Relaxed structures: P21/m MoTe2(001) on Fm-3m TiC(100)

5 cells of MoTe2(001) on 12 of TiC(100), with [120] along [01-2]; the film is strained by +2.8% and −1.4% in the plane and −1.1% along its normal. The learned potential PET-MAD placed the film on the substrate, for up to three pairs of terminations. DFT then relaxed up to 6 Å on each side of the interface, with the rest of the substrate held and the rest of the film rigid, and the same atoms of each slab alone.

The interface (72 C, 20 Mo, 40 Te and 72 Ti atoms), relaxed in r2SCAN+rVV10:
204
Lattice="3.0589 9.1767 0 -12.2356 0 0 0 0 38.4" pbc="T T F"
C -9.178 0 6.977
C -6.119 0 6.977
C -3.06 0 6.977
C -0.001 0 6.977
C -9.178 3.059 6.977
C -6.119 3.059 6.977
C -3.06 3.059 6.977
C -0.001 3.059 6.977
C -9.178 6.118 6.977
C -6.119 6.118 6.977
C -3.06 6.118 6.977
C -0.001 6.118 6.977
Ti -10.708 1.53 7.078
Ti -7.649 1.53 7.078
Ti -4.59 1.53 7.078
Ti -1.531 1.53 7.078
Ti -7.649 4.589 7.078
Ti -4.59 4.589 7.078
Ti -1.531 4.589 7.078
Ti 1.528 4.589 7.078
Ti -7.649 7.648 7.078
Ti -4.59 7.648 7.078
Ti -1.531 7.648 7.078
Ti 1.528 7.648 7.078
Ti -9.178 0.002 9.167
Ti -6.119 0.002 9.167
Ti -3.06 0.002 9.167
Ti -0.001 0.002 9.167
C -10.708 1.529 9.15
C -7.649 1.529 9.15
C -4.59 1.529 9.15
C -1.531 1.529 9.15
Ti -9.178 3.061 9.167
Ti -6.119 3.061 9.167
Ti -3.06 3.061 9.167
Ti -0.001 3.061 9.167
C -7.649 4.588 9.15
C -4.59 4.588 9.15
C -1.531 4.588 9.15
C 1.528 4.588 9.15
Ti -9.178 6.12 9.167
Ti -6.119 6.12 9.167
Ti -3.06 6.12 9.167
Ti -0.001 6.12 9.167
C -7.649 7.647 9.15
C -4.59 7.647 9.15
C -1.531 7.647 9.15
C 1.528 7.647 9.15
C -9.177 -0.001 11.304
C -6.118 -0.001 11.304
C -3.059 -0.001 11.304
C 0 -0.001 11.304
Ti -10.707 1.532 11.311
Ti -7.648 1.532 11.311
Ti -4.589 1.532 11.311
Ti -1.53 1.532 11.311
C -9.177 3.058 11.304
C -6.118 3.058 11.304
C -3.059 3.058 11.304
C 0 3.058 11.304
Ti -7.648 4.591 11.311
Ti -4.589 4.591 11.311
Ti -1.53 4.591 11.311
Ti 1.528 4.591 11.311
C -9.177 6.117 11.304
C -6.118 6.117 11.304
C -3.059 6.117 11.304
C 0 6.117 11.304
Ti -7.648 7.65 11.311
Ti -4.589 7.65 11.311
Ti -1.53 7.65 11.311
Ti 1.528 7.65 11.311
Ti -9.178 0.001 13.465
Ti -6.118 0 13.466
Ti -3.059 0.001 13.464
Ti -0.001 0 13.468
C -10.707 1.53 13.479
C -7.649 1.531 13.479
C -4.588 1.531 13.478
C -1.531 1.53 13.477
Ti -9.176 3.059 13.466
Ti -6.119 3.062 13.468
Ti -3.06 3.058 13.466
Ti 0 3.062 13.465
C -7.648 4.589 13.479
C -4.589 4.589 13.482
C -1.531 4.589 13.479
C 1.529 4.589 13.477
Ti -9.177 6.115 13.465
Ti -6.117 6.12 13.466
Ti -3.059 6.115 13.467
Ti -0.001 6.12 13.466
C -7.647 7.648 13.479
C -4.59 7.647 13.477
C -1.53 7.647 13.479
C 1.528 7.648 13.479
C -9.178 0 15.643
C -6.118 0.001 15.63
C -3.058 -0.001 15.641
C 0 0 15.647
Ti -10.713 1.529 15.613
Ti -7.642 1.532 15.612
Ti -4.596 1.533 15.615
Ti -1.523 1.529 15.615
C -9.175 3.058 15.645
C -3.06 3.059 15.644
C 0 3.06 15.635
Ti -7.644 4.589 15.619
Ti -4.59 4.588 15.62
Ti -1.53 4.588 15.616
Ti 1.528 4.59 15.616
C -9.177 6.118 15.638
C -6.117 6.118 15.644
C -0.001 6.118 15.648
Ti -7.654 7.647 15.616
Ti -4.583 7.646 15.616
Ti -1.534 7.644 15.613
Ti 1.535 7.647 15.614
C -6.118 3.061 15.651
C -3.059 6.115 15.65
Ti -9.18 0.01 17.708
Ti -9.171 3.039 17.721
Ti -3.061 3.042 17.73
Ti 0.006 3.069 17.735
Ti -9.18 6.103 17.738
Ti -6.11 6.135 17.732
Ti -0.002 6.139 17.736
Ti -3.06 9.174 17.735
Ti 0.005 9.171 17.702
C -10.705 1.527 17.81
C -7.656 1.533 17.805
C -4.598 1.523 17.794
C -1.52 1.524 17.794
Ti -6.121 3.075 17.768
C -7.642 4.587 17.809
C -4.589 4.587 17.824
C -1.539 4.591 17.809
C 1.528 4.585 17.797
Ti -3.053 6.097 17.755
C -1.526 7.646 17.807
C 1.523 7.649 17.813
C -7.658 7.653 17.803
C -4.582 7.651 17.793
Ti 3.058 9.174 17.77
Te -3.069 1.86 20.575
Te -0.015 3.584 20.606
Te -9.213 5.517 20.607
Te -6.124 7.223 20.584
Te -3.091 9.141 20.614
Te -0.057 0.013 21.11
Te -9.21 1.856 21.149
Te -6.17 3.649 21.138
Te -3.099 5.544 21.123
Te -0.034 7.327 21.146
Mo -4.253 0.38 22.476
Mo -1.233 2.173 22.523
Mo -10.404 4.023 22.494
Mo -7.347 5.844 22.521
Mo -4.305 7.67 22.506
Mo -6.939 1.41 22.706
Mo -3.86 3.277 22.696
Mo -0.829 5.08 22.687
Mo 2.249 6.94 22.712
Mo -6.948 8.748 22.664
Te -11.168 1.753 24.03
Te -8.12 3.591 24.045
Te -1.996 7.279 24.017
Te 1.053 9.112 24.049
Te -5.06 5.431 24.056
Te -5.056 1.795 24.623
Te -2.014 3.649 24.647
Te 1.042 5.465 24.632
Te -8.124 7.32 24.638
Te -5.091 9.132 24.63
Te -0.353 0.668 27.556
Te -9.529 2.503 27.556
Te -6.471 4.338 27.556
Te -3.412 6.174 27.556
Te -0.353 8.009 27.556
Te -6.461 0.638 28.164
Te -3.402 2.473 28.164
Te -0.343 4.308 28.164
Te -9.52 6.144 28.164
Te -6.461 7.979 28.164
Mo -2.22 0.3 29.492
Mo -11.396 2.135 29.492
Mo -8.338 3.971 29.492
Mo -5.279 5.806 29.492
Mo -2.22 7.641 29.492
Mo -8.78 1.05 29.694
Mo -5.721 2.886 29.694
Mo -2.663 4.721 29.694
Mo 0.396 6.556 29.694
Mo -8.78 8.392 29.694
Te -4.536 0.706 31.057
Te -1.477 2.542 31.057
Te -10.654 4.377 31.057
Te -7.595 6.212 31.057
Te -4.536 8.048 31.057
Te -10.646 0.682 31.633
Te -7.587 2.518 31.633
Te -4.528 4.353 31.633
Te -1.469 6.188 31.633
Te 1.59 8.024 31.633

The strained slab of P21/m MoTe2(001) alone (20 Mo and 40 Te atoms), relaxed in r2SCAN+rVV10:
60
Lattice="3.0589 9.1767 0 -12.2356 0 0 0 0 24" pbc="T T F"
Te -2.882 1.608 6.401
Te 0.177 3.445 6.4
Te -9.001 5.281 6.399
Te -5.941 7.115 6.4
Te -2.882 8.949 6.399
Te -9.004 1.642 6.984
Te -5.945 3.479 6.984
Te -2.885 5.316 6.987
Te 0.171 7.154 6.984
Te -9.005 8.986 6.989
Mo -4.083 0.155 8.331
Mo -1.023 1.991 8.33
Mo -10.198 3.824 8.33
Mo -7.141 5.66 8.33
Mo -4.08 7.498 8.331
Mo -6.71 1.216 8.551
Mo -3.655 3.051 8.551
Mo -0.592 4.889 8.552
Mo -9.769 6.724 8.551
Mo -6.709 8.558 8.551
Te -10.965 1.567 9.866
Te -7.906 3.402 9.869
Te -4.849 5.238 9.869
Te -1.789 7.074 9.872
Te 1.27 8.91 9.871
Te -4.847 1.595 10.485
Te -1.787 3.43 10.482
Te 1.274 5.263 10.484
Te -7.905 7.1 10.483
Te -4.846 8.936 10.483
Te -0.096 0.418 13.398
Te -9.273 2.254 13.398
Te -6.214 4.089 13.398
Te -3.155 5.924 13.398
Te -0.096 7.76 13.398
Te -6.204 0.388 14.006
Te -3.145 2.224 14.006
Te -0.086 4.059 14.006
Te -9.263 5.894 14.006
Te -6.204 7.729 14.006
Mo -1.963 0.051 15.334
Mo -11.14 1.886 15.334
Mo -8.081 3.721 15.334
Mo -5.022 5.556 15.334
Mo -1.963 7.392 15.334
Mo -8.524 0.801 15.537
Mo -5.465 2.636 15.537
Mo -2.406 4.471 15.537
Mo 0.653 6.307 15.537
Mo -8.524 8.142 15.537
Te -4.279 0.457 16.899
Te -1.22 2.292 16.899
Te -10.397 4.128 16.899
Te -7.338 5.963 16.899
Te -4.279 7.798 16.899
Te -10.389 0.433 17.475
Te -7.33 2.268 17.475
Te -4.271 4.103 17.475
Te -1.212 5.939 17.475
Te 1.847 7.774 17.475

The interface (72 C, 20 Mo, 40 Te and 72 Ti atoms), relaxed in r2SCAN+rVV10:
204
Lattice="3.0589 9.1767 0 -12.2356 0 0 0 0 38.4" pbc="T T F"
C -9.178 0 6.986
C -6.119 0 6.986
C -3.06 0 6.986
C -0.001 0 6.986
C -9.178 3.059 6.986
C -6.119 3.059 6.986
C -3.06 3.059 6.986
C -0.001 3.059 6.986
C -9.178 6.118 6.986
C -6.119 6.118 6.986
C -3.06 6.118 6.986
C -0.001 6.118 6.986
Ti -10.708 1.53 7.087
Ti -7.649 1.53 7.087
Ti -4.59 1.53 7.087
Ti -1.531 1.53 7.087
Ti -7.649 4.589 7.087
Ti -4.59 4.589 7.087
Ti -1.531 4.589 7.087
Ti 1.528 4.589 7.087
Ti -7.649 7.648 7.087
Ti -4.59 7.648 7.087
Ti -1.531 7.648 7.087
Ti 1.528 7.648 7.087
Ti -9.178 0.002 9.176
Ti -6.119 0.002 9.176
Ti -3.06 0.002 9.176
Ti -0.001 0.002 9.176
C -10.708 1.529 9.16
C -7.649 1.529 9.16
C -4.59 1.529 9.16
C -1.531 1.529 9.16
Ti -9.178 3.061 9.176
Ti -6.119 3.061 9.176
Ti -3.06 3.061 9.176
Ti -0.001 3.061 9.176
C -7.649 4.588 9.16
C -4.59 4.588 9.16
C -1.531 4.588 9.16
C 1.528 4.588 9.16
Ti -9.178 6.12 9.176
Ti -6.119 6.12 9.176
Ti -3.06 6.12 9.176
Ti -0.001 6.12 9.176
C -7.649 7.647 9.16
C -4.59 7.647 9.16
C -1.531 7.647 9.16
C 1.528 7.647 9.16
C -9.177 -0.001 11.313
C -6.118 -0.001 11.313
C -3.059 -0.001 11.313
C 0 -0.001 11.313
Ti -10.707 1.532 11.32
Ti -7.648 1.532 11.32
Ti -4.589 1.532 11.32
Ti -1.53 1.532 11.32
C -9.177 3.058 11.313
C -6.118 3.058 11.313
C -3.059 3.058 11.313
C 0 3.058 11.313
Ti -7.648 4.591 11.32
Ti -4.589 4.591 11.32
Ti -1.53 4.591 11.32
Ti 1.528 4.591 11.32
C -9.177 6.117 11.313
C -6.118 6.117 11.313
C -3.059 6.117 11.313
C 0 6.117 11.313
Ti -7.648 7.65 11.32
Ti -4.589 7.65 11.32
Ti -1.53 7.65 11.32
Ti 1.528 7.65 11.32
Ti -9.177 0.003 13.477
Ti -3.059 0.003 13.475
Ti 0 -0.001 13.476
C -10.706 1.53 13.489
C -7.648 1.53 13.491
C -4.589 1.53 13.488
C -1.53 1.53 13.486
Ti -9.176 3.062 13.475
Ti -6.118 3.057 13.477
Ti -3.06 3.061 13.475
Ti -0.001 3.058 13.475
C -7.649 4.588 13.486
C -4.588 4.588 13.488
C -1.53 4.589 13.488
C 1.53 4.59 13.486
Ti -9.178 6.118 13.473
Ti -6.118 6.119 13.475
Ti -3.059 6.119 13.474
Ti 0 6.119 13.477
C -7.648 7.649 13.488
C -4.588 7.649 13.486
C -1.531 7.648 13.488
C 1.529 7.648 13.488
Ti -3.06 9.176 13.475
C -3.06 0 15.645
Ti -10.705 1.531 15.626
Ti -7.647 1.53 15.629
Ti -4.591 1.53 15.628
Ti -1.529 1.529 15.626
C -0.001 3.059 15.644
Ti -7.64 4.586 15.624
Ti -4.594 4.587 15.622
Ti -1.524 4.589 15.622
Ti 1.522 4.589 15.624
C -9.178 6.12 15.65
C -6.118 6.118 15.638
Ti -4.595 7.65 15.625
Ti -1.523 7.648 15.624
Ti 1.523 7.648 15.623
Ti -7.643 7.651 15.622
C -9.177 0.004 15.659
C -6.12 0 15.653
C 0 0 15.656
C -9.176 3.06 15.652
C -6.118 3.057 15.66
C -3.061 3.06 15.655
C -3.059 6.118 15.651
C 0 6.119 15.656
Ti -3.056 0.013 17.746
Ti -0.006 3.048 17.744
Ti -9.174 3.076 17.739
Ti -3.065 3.079 17.733
Ti -9.181 6.126 17.71
Ti -6.117 6.12 17.743
Ti -3.056 6.109 17.716
Ti -9.175 9.157 17.741
Ti -3.067 9.16 17.739
Ti -9.182 0.019 17.767
C -10.698 1.527 17.817
C -7.647 1.532 17.832
C -4.594 1.531 17.817
C -1.53 1.533 17.804
Ti -6.115 3.042 17.775
C -7.639 4.596 17.802
C -4.581 4.585 17.813
C -1.531 4.591 17.819
C 1.52 4.595 17.803
Ti 0.001 6.118 17.779
C -7.651 7.65 17.814
C -4.597 7.644 17.8
C -1.519 7.642 17.809
C 1.535 7.646 17.819
Te -3.02 0.545 20.614
Te 0.016 2.485 20.612
Te -9.161 4.189 20.579
Te -6.086 6.098 20.622
Te -3.051 8.01 20.586
Te -9.13 0.511 21.123
Te -6.061 2.406 21.14
Te -3.022 4.196 21.15
Te 0.066 6.048 21.111
Te -9.14 7.902 21.149
Mo -4.887 0.21 22.525
Mo -1.828 2.035 22.503
Mo 1.245 3.888 22.531
Mo -7.985 5.676 22.48
Mo -4.863 7.564 22.514
Mo -11.403 0.974 22.681
Mo -8.371 2.77 22.694
Mo -5.294 4.642 22.703
Mo -2.225 6.48 22.658
Mo 0.813 8.29 22.71
Te -4.118 2.465 24.049
Te -1.065 4.305 24.035
Te -7.181 7.954 24.015
Te -7.174 0.622 24.062
Te 2.005 6.125 24.058
Te -1.031 0.58 24.63
Te -10.211 2.391 24.645
Te -7.172 4.251 24.62
Te -4.072 6.083 24.628
Te -1.045 7.899 24.635
Te -5.451 1.212 27.557
Te -2.392 3.047 27.557
Te 0.667 4.882 27.557
Te -8.51 6.718 27.557
Te -5.451 8.553 27.557
Te -11.579 1.238 28.156
Te -8.52 3.074 28.156
Te -5.461 4.909 28.156
Te -2.402 6.744 28.156
Te 0.657 8.58 28.156
Mo -3.587 1.578 29.491
Mo -0.528 3.414 29.491
Mo -9.705 5.249 29.491
Mo -6.646 7.084 29.491
Mo -3.587 8.92 29.491
Mo -9.255 0.838 29.689
Mo -6.196 2.673 29.689
Mo -3.138 4.508 29.689
Mo -0.079 6.344 29.689
Mo -9.255 8.179 29.689
Te -1.262 1.176 31.062
Te -10.439 3.011 31.062
Te -7.38 4.846 31.062
Te -4.321 6.682 31.062
Te -1.262 8.517 31.062
Te -7.387 1.202 31.626
Te -4.328 3.037 31.626
Te -1.27 4.872 31.626
Te 1.789 6.708 31.626
Te -7.387 8.543 31.626

The strained slab of P21/m MoTe2(001) alone (20 Mo and 40 Te atoms), relaxed in r2SCAN+rVV10:
60
Lattice="3.0589 9.1767 0 -12.2356 0 0 0 0 24" pbc="T T F"
Te -2.999 0.395 6.388
Te 0.06 2.229 6.39
Te -9.114 4.064 6.388
Te -6.056 5.899 6.388
Te -2.997 7.736 6.388
Te -9.106 0.352 6.976
Te -6.048 2.184 6.973
Te -2.991 4.021 6.974
Te 0.07 5.859 6.97
Te -9.107 7.696 6.971
Mo -4.854 0.006 8.322
Mo -1.798 1.841 8.322
Mo -10.971 3.68 8.321
Mo -7.913 5.516 8.32
Mo -4.852 7.348 8.32
Mo -11.403 0.781 8.535
Mo -8.344 2.614 8.535
Mo -5.285 4.45 8.535
Mo -2.222 6.288 8.534
Mo 0.833 8.123 8.534
Te -7.149 0.432 9.862
Te -4.09 2.268 9.864
Te -1.029 4.104 9.86
Te -10.208 5.941 9.859
Te -7.149 7.775 9.857
Te -1.023 0.39 10.469
Te -10.2 2.227 10.47
Te -7.143 4.063 10.47
Te -4.082 5.896 10.468
Te -1.022 7.731 10.47
Te -5.436 1.028 13.398
Te -2.377 2.864 13.398
Te 0.682 4.699 13.398
Te -8.495 6.534 13.398
Te -5.436 8.37 13.398
Te -11.564 1.055 13.997
Te -8.505 2.89 13.997
Te -5.446 4.726 13.997
Te -2.387 6.561 13.997
Te 0.672 8.396 13.997
Mo -3.572 1.395 15.332
Mo -0.513 3.23 15.332
Mo -9.69 5.066 15.332
Mo -6.631 6.901 15.332
Mo -3.572 8.736 15.332
Mo -9.24 0.654 15.53
Mo -6.181 2.49 15.53
Mo -3.122 4.325 15.53
Mo -0.063 6.16 15.53
Mo -9.24 7.996 15.53
Te -1.247 0.992 16.903
Te -10.424 2.828 16.903
Te -7.365 4.663 16.903
Te -4.306 6.498 16.903
Te -1.247 8.334 16.903
Te -7.372 1.018 17.467
Te -4.313 2.853 17.467
Te -1.254 4.689 17.467
Te 1.804 6.524 17.467
Te -7.372 8.36 17.467
